Relaxed structures: NiGa on InGaP2(001)

The contact is strained to fit the semiconductor's face, in one or more orientations, and the learned potential PET-MAD chose the terminations. DFT then relaxed each cell, with the semiconductor's middle held.

A periodic cell with two interfaces (Ga48In16Ni36P36), relaxed in r2SCAN:
136
Lattice="8.0041 0 0 0 8.0041 0 2.0054 -2.017 36.8914" pbc="T T T"
P 2.001 0 0
P 6.003 0 0
P 2.001 4.002 0
P 6.003 4.002 0
In 2.001 2.001 1.549
In 6.003 2.001 1.549
In 2.001 6.003 1.549
In 6.003 6.003 1.549
P 4.002 2.001 3.098
P 8.004 2.001 3.098
P 4.002 6.003 3.098
P 8.004 6.003 3.098
Ga 4.002 0 4.406
Ga 8.004 0 4.406
Ga 4.002 4.002 4.406
Ga 8.004 4.002 4.406
P 2.001 -0.004 5.722
P 6.003 -0.004 5.722
P 2.001 3.998 5.712
P 6.003 3.998 5.712
In 2 2.002 7.271
In 6.003 2.002 7.271
In 2 5.993 7.272
In 6.003 5.993 7.272
P 4.002 2.03 8.823
P 8.004 2.03 8.825
P 4.002 5.955 8.823
P 8.004 5.955 8.826
Ga 4.002 -0.01 10.014
Ga 8.004 -0.01 10.017
Ga 4.002 3.992 10.229
Ga 8.004 3.992 10.231
P 1.999 -0.015 11.458
P 6.006 -0.015 11.458
P 2.003 3.988 11.514
P 6.001 3.988 11.514
Ni 4.002 -0.014 12.541
Ni 8.005 -0.014 12.559
Ni 2.003 1.941 12.573
Ni 6.002 1.941 12.573
Ni 2.003 6.034 12.574
Ni 6.003 6.033 12.574
Ga 4.003 2.029 13.928
Ga 8.005 2.033 13.924
Ga 4.003 5.945 13.928
Ga 8.005 5.94 13.924
Ga 2.005 3.987 13.971
Ga 6.002 3.987 13.971
Ga 2.006 -0.015 14.106
Ga 5.999 -0.015 14.106
Ni 8.006 3.986 15.447
Ni 4.003 -0.015 15.515
Ni 8.005 -0.015 15.5
Ni 2.001 2.035 15.47
Ni 6.006 2.035 15.47
Ni 4.004 3.987 15.459
Ni 2.001 5.938 15.47
Ni 6.006 5.938 15.47
Ga 4.004 1.995 16.943
Ga 8.006 1.995 16.94
Ga 4.004 5.979 16.942
Ga 8.006 5.978 16.94
Ga 2 -0.015 16.951
Ga 6.008 -0.015 16.951
Ga 2 3.987 16.972
Ga 6.008 3.987 16.972
Ni 4.004 -0.016 18.44
Ni 8.006 -0.016 18.434
Ni 2.006 1.981 18.442
Ni 6.002 1.981 18.442
Ni 4.004 3.987 18.447
Ni 8.006 3.987 18.441
Ni 2.006 5.992 18.442
Ni 6.002 5.992 18.442
Ga 1.992 -0.015 19.941
Ga 6.016 -0.015 19.941
Ga 4.004 1.988 19.928
Ga 8.006 1.989 19.912
Ga 1.993 3.987 19.944
Ga 6.016 3.987 19.943
Ga 4.004 5.985 19.928
Ga 8.006 5.984 19.912
Ni 4.004 -0.015 21.359
Ni 8.006 -0.015 21.423
Ni 1.956 1.986 21.42
Ni 6.053 1.986 21.42
Ni 4.005 3.987 21.373
Ni 8.006 3.987 21.435
Ni 1.955 5.987 21.42
Ni 6.053 5.987 21.42
Ga 4.004 1.981 22.78
Ga 4.004 5.993 22.78
Ga 8.006 1.983 22.908
Ga 8.006 5.99 22.908
Ga 1.965 -0.015 22.963
Ga 6.044 -0.015 22.963
Ga 1.959 3.987 22.965
Ga 6.05 3.987 22.965
Ni 2.047 1.985 24.31
Ni 5.961 1.985 24.31
Ni 4.005 3.988 24.344
Ni 2.047 5.989 24.31
Ni 5.961 5.989 24.31
Ni 4.005 -0.014 24.372
P 4.004 1.991 25.414
P 8.006 1.984 25.359
P 4.004 5.984 25.414
P 8.006 5.991 25.359
In 8.009 -0.014 26.873
In 8.009 3.988 26.87
In 4.008 -0.014 27.118
In 4.007 3.988 27.119
P 1.944 -0.015 28.544
P 6.071 -0.015 28.544
P 1.942 3.987 28.543
P 6.072 3.987 28.543
Ga 1.995 1.986 29.858
Ga 6.019 1.986 29.858
Ga 1.995 5.988 29.858
Ga 6.019 5.988 29.858
P 4.007 1.986 31.162
P 8.009 1.985 31.181
P 4.007 5.987 31.162
P 8.009 5.987 31.181
In 4.006 -0.016 32.727
In 8.008 -0.016 32.727
In 4.006 3.986 32.727
In 8.008 3.986 32.727
P 2.005 -0.016 34.276
P 6.007 -0.016 34.276
P 2.005 3.986 34.276
P 6.007 3.986 34.276
Ga 2.005 1.985 35.584
Ga 6.007 1.985 35.584
Ga 2.005 5.987 35.584
Ga 6.007 5.987 35.584
